Relaxed structures from a DFT study of the As vacancy at the As core of the 90° Shockley partial in GaAs (F-43m)

They can include metastable forms and reference structures, such as a clean host or a free molecule. Learned potentials proposed many of the starting structures, and made any amorphous part.

The defect in the dipole's cell (As287Ga288, charge -1), relaxed in r2SCAN:
575
Lattice="19.6274 -19.6999 0.0151 21.968 19.6999 -0.0305 0 0 16.0337" pbc="T T T"
As 22.62 -13.539 0.007
Ga 17.99 -12.717 0.007
As 10.978 -10.265 0.02
As 17.968 -10.255 0.008
As 24.878 -10.234 0.005
Ga 20.291 -9.435 0.008
As 20.334 -6.976 0.011
As 27.201 -6.988 0.013
Ga 29.501 -6.203 0.031
Ga 8.598 -6.12 0.015
Ga 15.707 -6.143 0.004
Ga 22.654 -6.147 0.008
As 8.505 -3.662 0.014
As 15.839 -3.686 0.001
As 22.786 -3.69 0.012
Ga 3.806 -2.869 0.006
Ga 18.202 -2.87 0.009
Ga 25.11 -2.853 -0.001
As 18.549 -0.425 0.011
Ga 1.089 0.412 0.004
Ga 20.875 0.418 -0.001
As 28.142 2.842 0.02
As 35.408 2.812 -0.015
As 21.148 2.868 0.009
As 14.361 3 -0.005
Ga 16.645 3.749 0.006
Ga 23.481 3.702 0.013
As 30.595 6.083 0.034
As 16.712 6.185 0.003
As 23.587 6.159 0.008
Ga 32.929 6.941 -0.003
Ga 19.006 6.99 0.001
Ga 25.917 6.973 0.015
As 19.023 9.437 -0.006
As 25.949 9.435 0.001
Ga 28.278 10.249 0.006
Ga 14.41 10.252 -0.01
Ga 21.32 10.263 -0.009
As 14.366 12.706 -0.008
As 28.25 12.717 -0.012
Ga 23.58 13.541 -0.021
As 29.563 -3.759 0.054
As 3.435 -0.418 0.069
Ga 7.907 0.397 0.057
Ga 30.533 3.589 0.091
Ga 31.865 -3.031 0.164
Ga 13.896 0.616 0.276
As 32.334 -0.66 0.787
Ga 11.649 0.607 1.306
As 34.668 -0.616 1.719
Ga 12.181 -6.053 1.944
As 12.245 -3.569 1.854
Ga 39.214 0.42 1.912
As 10.971 2.93 1.896
Ga 8.701 7.01 1.948
As 19.986 15.981 1.942
As 16.963 -16.822 1.989
Ga 19.271 -15.992 2.003
As 19.162 -13.539 2.008
As 26.042 -13.508 1.99
Ga 14.463 -12.752 2.013
Ga 21.469 -12.718 2.009
As 14.465 -10.268 2.008
As 21.438 -10.263 2.01
As 28.303 -10.26 1.993
Ga 30.613 -9.511 2.004
Ga 9.819 -9.396 2.029
Ga 16.801 -9.437 2.015
Ga 23.74 -9.433 2.012
As 30.607 -7.089 2.012
As 16.845 -6.967 2.022
As 23.77 -6.982 2.015
As 9.831 -6.901 2.015
Ga 19.185 -6.153 2.017
Ga 26.075 -6.17 2.014
As 5.025 -3.676 2.018
As 19.318 -3.693 2.026
As 26.164 -3.716 2.017
Ga 35.096 -3.032 1.971
Ga 21.66 -2.859 2.014
Ga 28.466 -2.924 2.04
Ga 14.692 -2.81 1.985
As 28.728 -0.464 2.011
As 21.971 -0.41 2.015
Ga 17.514 0.408 2.044
Ga 24.32 0.428 1.982
As 4.233 2.87 1.995
As 17.721 2.867 2.012
As 24.63 2.875 2.021
Ga 34.13 3.559 2
Ga 20.027 3.694 2.017
Ga 26.998 3.674 2.038
Ga 6.488 3.751 1.96
Ga 13.213 3.821 1.971
As 27.084 6.142 2.023
As 34.093 6.064 1.993
As 13.268 6.242 2
As 20.132 6.15 2.007
Ga 29.435 6.934 2.048
Ga 15.569 6.997 1.998
Ga 22.441 6.982 2.013
As 15.569 9.437 1.991
As 22.474 9.442 1.999
As 29.465 9.423 2.015
Ga 17.864 10.244 1.993
Ga 24.789 10.267 2.004
As 17.82 12.691 1.973
As 24.761 12.729 1.989
Ga 20.104 13.527 1.973
Ga 27.082 13.56 1.998
Ga 22.268 16.816 1.955
As 21.917 19.271 1.953
Ga 32.893 -6.313 2.084
Ga 7.345 -2.795 2.06
As 15.22 -0.399 2.068
Ga 4.639 0.42 2.057
As 31.683 2.758 2.142
As 32.859 -3.892 2.183
As 7.025 -0.341 2.2
Ga 30.968 0.394 2.498
As 11.761 -0.361 3.64
Ga 35.695 0.408 3.833
Ga 11.197 -2.752 3.916
As 38.073 -0.433 3.885
Ga 9.856 3.798 3.926
As 9.843 6.229 3.944
Ga 18.85 16.815 3.949
As 20.427 -16.827 4.006
Ga 22.722 -16 4.016
As 15.671 -13.548 4.011
As 22.613 -13.548 4.014
Ga 17.994 -12.722 4.012
Ga 24.905 -12.725 4.009
As 10.983 -10.267 4.028
As 17.971 -10.263 4.014
As 24.863 -10.279 4.013
Ga 27.158 -9.48 4.003
Ga 13.305 -9.391 4.006
Ga 20.29 -9.443 4.015
As 20.33 -6.985 4.018
As 27.158 -7.048 4.015
As 13.328 -6.901 3.985
Ga 29.467 -6.339 4.014
Ga 22.644 -6.154 4.018
Ga 15.686 -6.111 4.025
Ga 8.675 -6.006 4.028
As 29.452 -3.926 4.016
As 36.24 -3.773 3.988
As 22.765 -3.7 4.022
As 15.787 -3.644 4.037
As 8.7 -3.496 4.03
Ga 3.778 -2.881 4.005
Ga 18.173 -2.851 4.029
Ga 25.08 -2.877 4.021
As 3.426 -0.426 4.003
As 25.34 -0.423 4.025
Ga 1.101 0.416 3.967
Ga 27.638 0.399 3.983
As 35.408 2.85 3.98
As 14.286 2.872 3.962
As 21.158 2.871 4.025
As 7.571 2.995 3.989
Ga 16.582 3.685 4.006
Ga 23.491 3.701 4.029
Ga 37.743 3.693 3.963
As 16.678 6.143 4.004
As 23.598 6.164 4.018
Ga 32.94 6.937 4.011
Ga 12.134 7.013 4.006
Ga 18.981 6.958 4.007
Ga 25.931 6.985 4.026
As 12.128 9.438 4.011
As 19.008 9.411 3.994
As 25.97 9.455 4.01
Ga 14.441 10.181 4.02
Ga 21.305 10.249 3.999
Ga 28.307 10.283 4.02
As 14.429 12.603 4.042
As 21.265 12.706 3.98
As 28.309 12.774 4
Ga 16.688 13.478 3.992
Ga 23.567 13.531 3.985
As 23.448 15.986 3.964
As 18.533 -0.407 4.094
Ga 14.063 0.396 4.056
Ga 20.884 0.418 4.056
As 28.147 2.826 4.061
Ga 30.568 3.607 4.149
As 30.597 6.091 4.081
Ga 31.669 -3.062 4.184
Ga 8.065 0.605 4.289
As 31.14 -0.667 4.77
Ga 10.305 0.597 5.329
As 28.869 -0.628 5.828
As 34.798 -0.489 5.874
Ga 39.25 0.419 5.903
As 10.937 2.921 5.909
As 21.972 19.283 5.949
As 16.949 -16.827 6.004
Ga 19.261 -16.001 6.012
As 19.157 -13.544 6.02
As 26.039 -13.507 6.028
Ga 14.505 -12.708 6.017
Ga 21.465 -12.726 6.021
As 21.431 -10.27 6.022
As 28.306 -10.264 6.006
As 14.486 -10.239 6.006
Ga 30.608 -9.485 6.031
Ga 9.819 -9.404 6.035
Ga 16.817 -9.426 6.018
Ga 23.733 -9.444 6.017
As 30.603 -7.059 6.04
As 16.859 -6.966 6.015
As 23.759 -6.995 6.023
As 9.83 -6.909 6.03
Ga 19.193 -6.153 6.023
Ga 26.064 -6.203 6.023
Ga 12.178 -6.056 6.011
As 26.136 -3.758 6.03
As 4.993 -3.701 6.007
As 19.325 -3.697 6.023
As 12.235 -3.567 6.01
Ga 28.44 -3.036 6.015
Ga 35.086 -2.953 5.973
Ga 21.663 -2.864 6.031
Ga 7.301 -2.813 6.011
Ga 4.452 0.409 6.048
As 4.225 2.873 6.009
As 17.697 2.868 6.022
As 24.633 2.879 6.042
Ga 13.229 3.712 5.976
Ga 20.016 3.684 6.023
Ga 26.995 3.684 6.048
Ga 34.238 3.679 6.036
Ga 6.492 3.752 6.018
As 20.122 6.146 6.016
As 27.084 6.147 6.039
As 34.154 6.144 6.012
As 13.253 6.162 5.997
Ga 8.705 6.999 5.966
Ga 15.554 6.952 6.016
Ga 22.434 6.974 6.018
As 15.575 9.391 6.025
As 22.465 9.434 6.007
As 29.464 9.421 6.036
Ga 17.869 10.215 6
Ga 24.781 10.256 6.01
As 17.842 12.659 5.984
As 24.746 12.716 5.993
Ga 20.116 13.526 5.984
Ga 27.064 13.543 5.993
As 20.01 15.984 5.959
Ga 22.288 16.823 5.971
Ga 32.905 -6.317 6.051
As 32.885 -3.893 6.086
Ga 14.651 -2.782 6.065
As 6.738 -0.403 6.093
As 22.008 -0.418 6.053
Ga 17.343 0.419 6.093
Ga 24.333 0.432 6.062
Ga 29.437 6.93 6.082
As 14.945 -0.331 6.209
As 31.916 2.811 6.156
Ga 32.577 0.436 6.383
As 10.194 -0.388 7.641
Ga 35.941 0.392 7.834
Ga 10.815 -2.776 7.914
As 38.231 -0.439 7.938
Ga 9.87 3.772 7.929
As 20.421 -16.828 8.021
Ga 22.714 -15.999 8.024
As 15.677 -13.538 8.024
As 22.62 -13.541 8.026
Ga 17.998 -12.714 8.028
Ga 24.903 -12.678 8.02
As 10.981 -10.27 8.041
As 17.971 -10.252 8.027
As 24.88 -10.235 8.022
Ga 13.313 -9.425 8.017
Ga 20.292 -9.434 8.028
Ga 27.184 -9.431 8.01
As 20.332 -6.975 8.032
As 27.209 -6.986 8.025
As 13.359 -6.949 7.994
Ga 22.651 -6.15 8.032
Ga 29.513 -6.184 8.037
Ga 8.596 -6.12 8.033
Ga 15.709 -6.141 8.024
As 36.248 -3.807 7.952
As 8.501 -3.662 8.031
As 15.844 -3.684 8.022
As 22.778 -3.691 8.036
As 29.582 -3.735 8.049
Ga 3.803 -2.867 8.026
Ga 18.208 -2.867 8.036
Ga 25.101 -2.864 8.035
As 18.564 -0.422 8.042
As 25.564 -0.429 7.996
Ga 1.084 0.412 8.035
Ga 20.898 0.416 8.048
Ga 27.979 0.392 8.014
As 28.211 2.833 8.03
As 35.435 2.818 8.024
As 7.625 2.879 8
As 21.15 2.869 8.033
As 14.359 3 8.014
Ga 23.483 3.699 8.041
Ga 37.742 3.703 7.998
Ga 16.642 3.751 8.027
As 9.837 6.207 7.968
As 16.708 6.187 8.027
As 23.585 6.157 8.029
Ga 32.935 6.933 8.027
Ga 12.134 6.987 7.998
Ga 19.003 6.991 8.02
Ga 25.917 6.967 8.039
As 12.129 9.419 8.011
As 19.02 9.438 8.016
As 25.948 9.431 8.02
Ga 14.431 10.199 8.028
Ga 21.317 10.265 8.01
Ga 28.275 10.253 8.029
As 14.412 12.632 8.048
As 21.275 12.721 7.998
As 28.246 12.72 8.007
Ga 16.693 13.456 7.979
Ga 23.578 13.544 7.999
As 23.465 16 7.986
Ga 18.857 16.797 7.964
Ga 31.924 -3.047 8.136
As 3.431 -0.417 8.093
Ga 7.9 0.397 8.074
As 30.622 6.021 8.079
Ga 30.643 3.489 8.194
Ga 13.892 0.616 8.294
As 32.468 -0.665 8.599
Ga 11.645 0.606 9.323
As 34.731 -0.644 9.677
As 12.245 -3.57 9.871
As 10.969 2.93 9.914
As 16.969 -16.821 10.023
Ga 19.275 -15.99 10.029
As 19.165 -13.537 10.03
As 26.045 -13.501 10.009
Ga 14.46 -12.764 10.031
Ga 21.472 -12.715 10.029
As 14.465 -10.275 10.027
As 21.443 -10.26 10.029
As 28.306 -10.246 10.013
Ga 30.609 -9.481 10.026
Ga 9.818 -9.398 10.046
Ga 16.8 -9.438 10.034
Ga 23.745 -9.428 10.031
As 30.603 -7.051 10.035
As 16.849 -6.967 10.042
As 23.779 -6.979 10.034
As 9.83 -6.903 10.032
Ga 19.19 -6.151 10.04
Ga 26.083 -6.165 10.029
Ga 12.181 -6.054 9.962
As 5.021 -3.672 10.038
As 26.174 -3.719 10.036
Ga 35.119 -3.058 9.961
Ga 21.679 -2.854 10.049
Ga 14.691 -2.81 10.003
As 22.047 -0.41 10.048
Ga 24.439 0.411 10.039
Ga 39.227 0.422 9.991
As 4.234 2.873 10.014
As 17.72 2.869 10.031
As 24.653 2.867 10.035
Ga 34.093 3.515 10.04
Ga 20.024 3.698 10.036
Ga 6.489 3.757 9.978
Ga 13.211 3.821 9.991
As 34.095 6.036 10.012
As 27.097 6.124 10.034
As 13.268 6.24 10.022
As 20.128 6.154 10.026
Ga 8.702 7.021 9.968
Ga 15.571 6.991 10.031
Ga 22.437 6.985 10.03
As 15.575 9.428 10.04
As 22.471 9.444 10.018
As 29.467 9.417 10.029
Ga 17.866 10.245 10.02
Ga 24.787 10.269 10.02
As 17.823 12.691 10.01
As 24.758 12.731 10.007
Ga 20.107 13.527 10.002
Ga 27.078 13.565 10.015
As 19.991 15.98 9.985
Ga 22.271 16.817 9.989
As 21.927 19.273 10.002
Ga 32.899 -6.311 10.091
As 19.332 -3.689 10.051
Ga 28.467 -2.92 10.057
Ga 7.343 -2.793 10.079
As 28.905 -0.508 10.08
As 15.218 -0.399 10.085
Ga 4.637 0.423 10.08
Ga 17.511 0.41 10.063
Ga 27.024 3.647 10.052
Ga 29.448 6.924 10.056
As 32.881 -3.894 10.167
As 7.023 -0.339 10.22
As 31.752 2.488 10.233
Ga 31.297 -0.203 10.685
As 11.759 -0.362 11.655
Ga 11.195 -2.752 11.932
Ga 31.745 -2.574 11.945
As 37.996 -0.434 11.929
Ga 35.564 0.377 11.877
Ga 9.857 3.803 11.943
As 20.437 -16.821 12.03
Ga 22.73 -15.988 12.036
As 15.665 -13.556 12.031
As 22.625 -13.534 12.033
Ga 17.99 -12.724 12.032
Ga 24.918 -12.7 12.028
As 10.983 -10.274 12.042
As 17.973 -10.263 12.033
As 24.888 -10.247 12.031
Ga 13.303 -9.396 12.021
Ga 20.295 -9.438 12.034
Ga 27.185 -9.422 12.022
As 20.345 -6.979 12.037
As 27.21 -6.976 12.031
As 13.328 -6.904 12.001
Ga 29.516 -6.185 12.034
Ga 15.685 -6.112 12.042
Ga 22.663 -6.142 12.04
Ga 8.675 -6.006 12.042
As 36.211 -3.756 12.024
As 22.808 -3.687 12.047
As 29.585 -3.742 12.035
As 8.7 -3.496 12.045
Ga 3.778 -2.879 12.029
Ga 18.174 -2.85 12.046
As 3.429 -0.423 12.032
Ga 1.107 0.42 12.007
As 35.4 2.832 12.007
As 14.286 2.87 11.979
As 21.163 2.87 12.034
As 7.572 2.999 12.006
Ga 16.581 3.684 12.026
Ga 23.497 3.699 12.037
Ga 37.734 3.684 11.99
As 16.68 6.141 12.031
As 9.845 6.236 11.962
As 23.6 6.162 12.027
Ga 32.937 6.928 12.015
Ga 12.134 7.025 12.022
Ga 18.98 6.962 12.028
Ga 25.932 6.981 12.028
As 19.008 9.415 12.019
As 12.125 9.453 12.026
As 25.972 9.453 12.019
Ga 21.306 10.251 12.02
Ga 28.306 10.289 12.025
As 21.266 12.707 12.006
As 28.309 12.777 12.012
Ga 16.673 13.497 12.018
Ga 23.568 13.531 12.007
As 23.448 15.986 11.993
Ga 18.825 16.823 11.98
As 15.788 -3.645 12.053
Ga 25.137 -2.855 12.061
As 18.541 -0.407 12.104
As 25.529 -0.417 12.08
Ga 14.058 0.395 12.071
Ga 20.896 0.416 12.059
Ga 27.923 0.372 12.135
As 28.169 2.83 12.081
Ga 30.574 3.564 12.094
As 30.607 6.063 12.073
Ga 14.43 10.216 12.052
As 14.404 12.648 12.079
Ga 8.068 0.609 12.305
Ga 10.308 0.6 13.345
As 34.469 -0.492 13.874
Ga 39.203 0.412 13.924
As 10.94 2.924 13.924
As 16.951 -16.828 14.023
Ga 19.264 -15.997 14.031
As 19.16 -13.539 14.037
As 26.045 -13.498 14.044
Ga 14.48 -12.732 14.033
Ga 21.471 -12.715 14.037
As 14.474 -10.256 14.022
As 21.445 -10.255 14.038
As 28.311 -10.246 14.022
Ga 30.608 -9.457 14.04
Ga 9.819 -9.403 14.044
Ga 16.809 -9.436 14.033
Ga 23.751 -9.417 14.032
As 16.857 -6.972 14.031
As 23.798 -6.962 14.041
As 30.588 -7.024 14.048
As 9.83 -6.908 14.043
Ga 19.193 -6.155 14.037
Ga 32.839 -6.156 14.034
Ga 12.178 -6.057 14.025
Ga 26.111 -6.136 14.04
As 4.998 -3.703 14.024
As 19.33 -3.699 14.036
As 32.742 -3.683 14.003
As 12.233 -3.568 14.024
Ga 21.671 -2.864 14.04
Ga 35.006 -2.917 13.991
Ga 7.305 -2.813 14.027
As 22.016 -0.418 14.049
Ga 24.348 0.424 14.038
As 4.232 2.878 14.027
As 17.7 2.864 14.035
As 24.63 2.877 14.047
Ga 34.18 3.62 14.038
Ga 13.231 3.715 13.991
Ga 20.019 3.684 14.033
Ga 6.497 3.76 14.035
As 20.126 6.145 14.03
As 34.121 6.104 14.023
As 13.255 6.166 14.009
As 27.079 6.156 14.043
Ga 8.709 7.013 13.981
Ga 15.552 6.964 14.035
Ga 22.438 6.973 14.03
As 15.569 9.409 14.045
As 22.47 9.432 14.021
As 29.462 9.429 14.035
Ga 17.864 10.227 14.021
Ga 24.785 10.253 14.022
As 17.829 12.672 14.007
As 24.751 12.713 14.009
Ga 20.106 13.531 14.005
Ga 27.068 13.541 14.009
As 19.992 15.988 13.983
Ga 22.274 16.826 13.993
As 21.941 19.284 13.972
As 26.254 -3.682 14.056
Ga 14.648 -2.783 14.079
Ga 28.58 -2.848 14.054
As 29.254 -0.463 14.088
As 6.746 -0.402 14.11
Ga 4.464 0.413 14.067
Ga 17.337 0.417 14.098
As 31.813 2.768 14.14
Ga 26.986 3.696 14.053
Ga 29.43 6.943 14.057
As 14.94 -0.332 14.221
Ga 32.058 0.327 14.513
As 10.2 -0.387 15.656
Ga 35.76 0.364 15.798
Ga 10.817 -2.776 15.93
As 38.108 -0.436 15.926
Ga 27.871 0.388 15.944
Ga 9.873 3.774 15.944
As 20.426 -16.827 16.034
Ga 22.717 -15.997 16.04
As 15.665 -13.544 16.038
Ga 24.903 -12.677 16.036
Ga 13.311 -9.424 16.03
Ga 27.181 -9.433 16.028
As 13.357 -6.949 16.008
As 36.189 -3.781 15.967
As 25.484 -0.412 16.02
As 7.629 2.88 16.015
Ga 37.727 3.696 16.003
As 9.84 6.21 15.979
Ga 12.137 6.99 16.008
As 12.126 9.424 16.013
As 21.277 12.718 16.009
Ga 16.664 13.48 15.994
As 23.468 15.997 15.995
Ga 18.81 16.808 15.972
